Relaxed structures from a DFT study of these cases, among others:
- a bilayer of α-In2Se3 (fourfold side down) in AbBcA BcCaB stacking; sites lettered from the bottom, anions in capitals
- a bilayer of α-In2Se3 (fourfold side down) in AbBcA CaAbC stacking; sites lettered from the bottom, anions in capitals
- a bilayer of α-In2Se3 (fourfold side down) midway between AbBcA BcCaB and AbBcA CaAbC stacking; sites lettered from the bottom, anions in capitals
- a bilayer of α-In2Se3 (fourfold side down) in AbBcA AbBcA stacking; sites lettered from the bottom, anions in capitals
- a bilayer of α-In2Se3 (fourfold side down) sliding from AbBcA BcCaB to AbBcA CaAbC stacking; sites lettered from the bottom, anions in capitals
- a bilayer of α-In2Se3 (fourfold side down) with its upper layer shifted 1/6 of the cell's long diagonal from AbBcA AbBcA stacking; sites lettered from the bottom, anions in capitals
- a bilayer of α-In2Se3 (fourfold side down) with its upper layer shifted 5/12 of the cell's long diagonal from AbBcA AbBcA stacking; sites lettered from the bottom, anions in capitals
- a bilayer of α-In2Se3 (fourfold side down) with its upper layer shifted 7/12 of the cell's long diagonal from AbBcA AbBcA stacking; sites lettered from the bottom, anions in capitals

They can include metastable forms, forms that only their symmetry keeps from distorting, and reference structures, such as a clean host or a free molecule. Many lattices were held, and may come from another functional.

A free-standing sheet (4 In and 6 Se atoms), relaxed in r2SCAN+rVV10:
10
Lattice="3.4881 -2.0138 0 3.4881 2.0138 0 0 0 31" pbc="T T F"
Se 0 0 6.8
In 2.325 0 8.042
Se 2.325 0 10.554
In 4.651 0 12.237
Se 0 0 13.555
Se 0 0 17.447
In 2.325 0 18.69
Se 2.325 0 21.201
In 4.651 0 22.886
Se 0 0 24.202

A free-standing sheet (4 In and 6 Se atoms), relaxed in r2SCAN+rVV10 with the layers' lateral shift held:
10
Lattice="3.4881 -2.0138 0 3.4881 2.0138 0 0 0 31" pbc="T T F"
Se 0.135 0 7.038
In 2.466 0 8.28
Se 2.284 0 10.786
In 4.54 0 12.473
Se 6.853 0 13.791
Se 1.31 0 17.214
In 3.634 0 18.457
Se 3.429 0 20.96
In 5.695 0 22.65
Se 1.047 0 23.965

A free-standing sheet (4 In and 6 Se atoms), relaxed in r2SCAN+rVV10:
10
Lattice="3.4881 -2.0138 0 3.4881 2.0138 0 0 0 31" pbc="T T F"
Se 0 0 7.213
In 2.325 0 8.455
Se 2.325 0 10.967
In 4.651 0 12.649
Se 0 0 13.966
Se 2.325 0 17.036
In 4.651 0 18.276
Se 4.651 0 20.788
In 0 0 22.473
Se 2.325 0 23.789

A free-standing sheet (4 In and 6 Se atoms), relaxed in r2SCAN+rVV10 with the layers' lateral shift held:
10
Lattice="3.4881 -2.0138 0 3.4881 2.0138 0 0 0 31" pbc="T T F"
Se 6.903 0 7.181
In 2.248 0 8.423
Se 2.352 0 10.933
In 4.711 0 12.617
Se 0.064 0 13.934
Se 2.839 0 17.069
In 5.166 0 18.31
Se 5.26 0 20.82
In 0.636 0 22.505
Se 2.959 0 23.821

A free-standing sheet (4 In and 6 Se atoms), relaxed in r2SCAN+rVV10 with the layers' lateral shift held:
10
Lattice="3.4881 -2.0138 0 3.4881 2.0138 0 0 0 31" pbc="T T F"
Se 6.967 0 7.126
In 2.316 0 8.368
Se 2.327 0 10.88
In 4.657 0 12.562
Se 0.01 0 13.879
Se 3.497 0 17.124
In 5.826 0 18.364
Se 5.807 0 20.876
In 1.155 0 22.56
Se 3.481 0 23.877

A free-standing sheet (4 In and 6 Se atoms), relaxed in r2SCAN+rVV10 with the layers' lateral shift held:
10
Lattice="3.4881 -2.0138 0 3.4881 2.0138 0 0 0 31" pbc="T T F"
Se 0.039 0 7.155
In 2.366 0 8.397
Se 2.312 0 10.909
In 4.618 0 12.591
Se 6.943 0 13.908
Se 4.137 0 17.096
In 6.466 0 18.335
Se 6.365 0 20.845
In 1.688 0 22.53
Se 4.016 0 23.847

A free-standing sheet (4 In and 6 Se atoms), relaxed in r2SCAN+rVV10:
10
Lattice="3.4881 -2.0138 0 3.4881 2.0138 0 0 0 31" pbc="T T F"
Se 0 0 7.18
In 2.325 0 8.422
Se 2.325 0 10.935
In 4.651 0 12.616
Se 0 0 13.932
Se 4.651 0 17.071
In 0 0 18.309
Se 0 0 20.821
In 2.325 0 22.505
Se 4.651 0 23.822

A free-standing sheet (4 In and 6 Se atoms), relaxed in r2SCAN+rVV10 with the layers' lateral shift held:
10
Lattice="3.4881 -2.0138 0 3.4881 2.0138 0 0 0 31" pbc="T T F"
Se 6.812 0 7.084
In 2.153 0 8.327
Se 2.39 0 10.828
In 4.785 0 12.517
Se 0.138 0 13.833
Se 5.511 0 17.183
In 0.853 0 18.426
Se 1.298 0 20.9
In 3.734 0 22.601
Se 6.044 0 23.915

A free-standing sheet (4 In and 6 Se atoms), relaxed in rev-vdW-DF2:
10
Lattice="3.5131 -2.0283 0 3.5131 2.0283 0 0 0 31" pbc="T T F"
Se 0 0 6.784
In 2.342 0 8.046
Se 2.342 0 10.589
In 4.684 0 12.266
Se 0 0 13.61
Se 0 0 17.393
In 2.342 0 18.656
Se 2.342 0 21.2
In 4.684 0 22.88
Se 0 0 24.222

A free-standing sheet (4 In and 6 Se atoms), relaxed in rev-vdW-DF2 with the layers' lateral shift held:
10
Lattice="3.5131 -2.0283 0 3.5131 2.0283 0 0 0 31" pbc="T T F"
Se 0.169 0 7.045
In 2.517 0 8.307
Se 2.291 0 10.841
In 4.548 0 12.524
Se 6.871 0 13.87
Se 1.349 0 17.138
In 3.687 0 18.401
Se 3.443 0 20.935
In 5.713 0 22.621
Se 1.032 0 23.963

A free-standing sheet (4 In and 6 Se atoms), relaxed in rev-vdW-DF2:
10
Lattice="3.5131 -2.0283 0 3.5131 2.0283 0 0 0 31" pbc="T T F"
Se 0 0 7.22
In 2.342 0 8.48
Se 2.342 0 11.025
In 4.684 0 12.699
Se 0 0 14.045
Se 2.342 0 16.958
In 4.684 0 18.22
Se 4.684 0 20.765
In 0 0 22.445
Se 2.342 0 23.789

A free-standing sheet (4 In and 6 Se atoms), relaxed in rev-vdW-DF2 with the layers' lateral shift held:
10
Lattice="3.5131 -2.0283 0 3.5131 2.0283 0 0 0 31" pbc="T T F"
Se 6.925 0 7.197
In 2.237 0 8.458
Se 2.38 0 10.999
In 4.766 0 12.674
Se 0.087 0 14.02
Se 2.834 0 16.984
In 5.179 0 18.245
Se 5.309 0 20.788
In 0.66 0 22.469
Se 2.999 0 23.812

A free-standing sheet (4 In and 6 Se atoms), relaxed in rev-vdW-DF2 with the layers' lateral shift held:
10
Lattice="3.5131 -2.0283 0 3.5131 2.0283 0 0 0 31" pbc="T T F"
Se 6.998 0 7.12
In 2.313 0 8.381
Se 2.351 0 10.925
In 4.705 0 12.599
Se 0.027 0 13.945
Se 3.516 0 17.059
In 5.863 0 18.32
Se 5.85 0 20.865
In 1.168 0 22.544
Se 3.511 0 23.888

A free-standing sheet (4 In and 6 Se atoms), relaxed in rev-vdW-DF2 with the layers' lateral shift held:
10
Lattice="3.5131 -2.0283 0 3.5131 2.0283 0 0 0 31" pbc="T T F"
Se 0.032 0 7.13
In 2.375 0 8.39
Se 2.331 0 10.935
In 4.658 0 12.608
Se 6.998 0 13.954
Se 4.165 0 17.051
In 6.51 0 18.311
Se 6.41 0 20.855
In 1.703 0 22.535
Se 4.048 0 23.878

A free-standing sheet (4 In and 6 Se atoms), relaxed in rev-vdW-DF2:
10
Lattice="3.5131 -2.0283 0 3.5131 2.0283 0 0 0 31" pbc="T T F"
Se 0 0 7.151
In 2.342 0 8.411
Se 2.342 0 10.957
In 4.684 0 12.63
Se 0 0 13.976
Se 4.684 0 17.028
In 0 0 18.288
Se 0 0 20.834
In 2.342 0 22.514
Se 4.684 0 23.857

A free-standing sheet (4 In and 6 Se atoms), relaxed in rev-vdW-DF2 with the layers' lateral shift held:
10
Lattice="3.5131 -2.0283 0 3.5131 2.0283 0 0 0 31" pbc="T T F"
Se 6.868 0 7.063
In 2.177 0 8.325
Se 2.403 0 10.86
In 4.812 0 12.541
Se 0.134 0 13.886
Se 5.521 0 17.135
In 0.83 0 18.399
Se 1.322 0 20.899
In 3.784 0 22.599
Se 6.108 0 23.94

A free-standing sheet (4 In and 6 Se atoms), relaxed in optB86b-vdW:
10
Lattice="3.505 -2.0236 0 3.505 2.0236 0 0 0 31" pbc="T T F"
Se 0 0 6.783
In 2.337 0 8.049
Se 2.337 0 10.589
In 4.673 0 12.266
Se 0 0 13.613
Se 0 0 17.39
In 2.337 0 18.658
Se 2.337 0 21.199
In 4.673 0 22.879
Se 0 0 24.223

A free-standing sheet (4 In and 6 Se atoms), relaxed in optB86b-vdW with the layers' lateral shift held:
10
Lattice="3.505 -2.0236 0 3.505 2.0236 0 0 0 31" pbc="T T F"
Se 0.178 0 7.047
In 2.521 0 8.313
Se 2.28 0 10.843
In 4.53 0 12.527
Se 6.848 0 13.874
Se 1.357 0 17.134
In 3.691 0 18.401
Se 3.428 0 20.93
In 5.691 0 22.617
Se 1.021 0 23.961

A free-standing sheet (4 In and 6 Se atoms), relaxed in optB86b-vdW:
10
Lattice="3.505 -2.0236 0 3.505 2.0236 0 0 0 31" pbc="T T F"
Se 0 0 7.214
In 2.337 0 8.478
Se 2.337 0 11.02
In 4.673 0 12.695
Se 0 0 14.043
Se 2.337 0 16.961
In 4.673 0 18.226
Se 4.673 0 20.768
In 0 0 22.448
Se 2.337 0 23.794

A free-standing sheet (4 In and 6 Se atoms), relaxed in optB86b-vdW with the layers' lateral shift held:
10
Lattice="3.505 -2.0236 0 3.505 2.0236 0 0 0 31" pbc="T T F"
Se 6.904 0 7.192
In 2.226 0 8.457
Se 2.378 0 10.995
In 4.759 0 12.671
Se 0.091 0 14.019
Se 2.822 0 16.986
In 5.161 0 18.251
Se 5.3 0 20.79
In 0.663 0 22.471
Se 2.996 0 23.816

A free-standing sheet (4 In and 6 Se atoms), relaxed in optB86b-vdW with the layers' lateral shift held:
10
Lattice="3.505 -2.0236 0 3.505 2.0236 0 0 0 31" pbc="T T F"
Se 6.981 0 7.116
In 2.306 0 8.381
Se 2.347 0 10.923
In 4.695 0 12.597
Se 0.027 0 13.945
Se 3.509 0 17.059
In 5.851 0 18.324
Se 5.836 0 20.866
In 1.164 0 22.546
Se 3.502 0 23.891

A free-standing sheet (4 In and 6 Se atoms), relaxed in optB86b-vdW with the layers' lateral shift held:
10
Lattice="3.505 -2.0236 0 3.505 2.0236 0 0 0 31" pbc="T T F"
Se 0.036 0 7.128
In 2.374 0 8.393
Se 2.324 0 10.934
In 4.644 0 12.608
Se 6.979 0 13.956
Se 4.16 0 17.049
In 6.5 0 18.313
Se 6.392 0 20.854
In 1.696 0 22.534
Se 4.035 0 23.879

A free-standing sheet (4 In and 6 Se atoms), relaxed in optB86b-vdW:
10
Lattice="3.505 -2.0236 0 3.505 2.0236 0 0 0 31" pbc="T T F"
Se 0 0 7.15
In 2.337 0 8.415
Se 2.337 0 10.957
In 4.673 0 12.631
Se 0 0 13.979
Se 4.673 0 17.026
In 0 0 18.289
Se 0 0 20.832
In 2.337 0 22.512
Se 4.673 0 23.857

A free-standing sheet (4 In and 6 Se atoms), relaxed in optB86b-vdW with the layers' lateral shift held:
10
Lattice="3.505 -2.0236 0 3.505 2.0236 0 0 0 31" pbc="T T F"
Se 0.026 0 7.281
In 2.364 0 8.551
Se 2.328 0 11.089
In 4.652 0 12.769
Se 6.986 0 14.111
Se 4.583 0 17.138
In 6.889 0 18.447
Se 1.72 0 20.388
In 4.529 0 22.274
Se 6.814 0 23.601

A free-standing sheet (4 In and 6 Se atoms), relaxed in LDA:
10
Lattice="3.4482 -1.9908 0 3.4482 1.9908 0 0 0 31" pbc="T T F"
Se 0 0 6.93
In 2.299 0 8.17
Se 2.299 0 10.673
In 4.598 0 12.312
Se 0 0 13.637
Se 0 0 17.366
In 2.299 0 18.61
Se 2.299 0 21.114
In 4.598 0 22.756
Se 0 0 24.077

A free-standing sheet (4 In and 6 Se atoms), relaxed in LDA with the layers' lateral shift held:
10
Lattice="3.4482 -1.9908 0 3.4482 1.9908 0 0 0 31" pbc="T T F"
Se 0.119 0 7.174
In 2.422 0 8.413
Se 2.261 0 10.912
In 4.503 0 12.554
Se 6.787 0 13.881
Se 1.272 0 17.125
In 3.566 0 18.369
Se 3.398 0 20.869
In 5.651 0 22.514
Se 1.055 0 23.835

A free-standing sheet (4 In and 6 Se atoms), relaxed in LDA:
10
Lattice="3.4482 -1.9908 0 3.4482 1.9908 0 0 0 31" pbc="T T F"
Se 0 0 7.413
In 2.299 0 8.652
Se 2.299 0 11.158
In 4.598 0 12.794
Se 0 0 14.123
Se 2.299 0 16.881
In 4.598 0 18.125
Se 4.598 0 20.631
In 0 0 22.273
Se 2.299 0 23.594

A free-standing sheet (4 In and 6 Se atoms), relaxed in LDA with the layers' lateral shift held:
10
Lattice="3.4482 -1.9908 0 3.4482 1.9908 0 0 0 31" pbc="T T F"
Se 6.806 0 7.378
In 2.205 0 8.617
Se 2.332 0 11.119
In 4.669 0 12.757
Se 0.079 0 14.085
Se 2.795 0 16.919
In 5.098 0 18.163
Se 5.205 0 20.667
In 0.636 0 22.309
Se 2.933 0 23.631

A free-standing sheet (4 In and 6 Se atoms), relaxed in LDA with the layers' lateral shift held:
10
Lattice="3.4482 -1.9908 0 3.4482 1.9908 0 0 0 31" pbc="T T F"
Se 6.866 0 7.298
In 2.268 0 8.537
Se 2.309 0 11.041
In 4.62 0 12.677
Se 0.028 0 14.005
Se 3.458 0 16.999
In 5.762 0 18.242
Se 5.738 0 20.747
In 1.14 0 22.389
Se 3.44 0 23.71

A free-standing sheet (4 In and 6 Se atoms), relaxed in LDA with the layers' lateral shift held:
10
Lattice="3.4482 -1.9908 0 3.4482 1.9908 0 0 0 31" pbc="T T F"
Se 0.029 0 7.312
In 2.329 0 8.551
Se 2.288 0 11.055
In 4.574 0 12.691
Se 6.872 0 14.019
Se 4.082 0 16.986
In 6.383 0 18.228
Se 6.294 0 20.732
In 1.677 0 22.374
Se 3.977 0 23.696

A free-standing sheet (4 In and 6 Se atoms), relaxed in LDA:
10
Lattice="3.4482 -1.9908 0 3.4482 1.9908 0 0 0 31" pbc="T T F"
Se 0 0 7.336
In 2.299 0 8.575
Se 2.299 0 11.08
In 4.598 0 12.715
Se 0 0 14.043
Se 4.598 0 16.962
In 0 0 18.203
Se 0 0 20.709
In 2.299 0 22.351
Se 4.598 0 23.672

A free-standing sheet (4 In and 6 Se atoms), relaxed in LDA with the layers' lateral shift held:
10
Lattice="3.4482 -1.9908 0 3.4482 1.9908 0 0 0 31" pbc="T T F"
Se 6.774 0 7.181
In 2.173 0 8.42
Se 2.345 0 10.919
In 4.695 0 12.56
Se 0.104 0 13.886
Se 5.562 0 17.123
In 0.964 0 18.366
Se 1.234 0 20.858
In 3.595 0 22.505
Se 5.886 0 23.826

A free-standing sheet (4 In and 6 Se atoms), relaxed in r2SCAN+rVV10 with the layers' lateral shift held:
10
Lattice="3.4881 -2.0138 0 3.4881 2.0138 0 0 0 31" pbc="T T F"
Se 3.482 1.912 7.099
In 2.319 -0.107 8.341
Se 2.325 0.035 10.849
In 4.655 0.085 12.534
Se 3.496 -1.925 13.851
Se 3.512 0.372 17.152
In 5.841 0.37 18.393
Se 5.8 0.559 20.897
In 1.143 0.611 22.585
Se 3.47 0.606 23.901
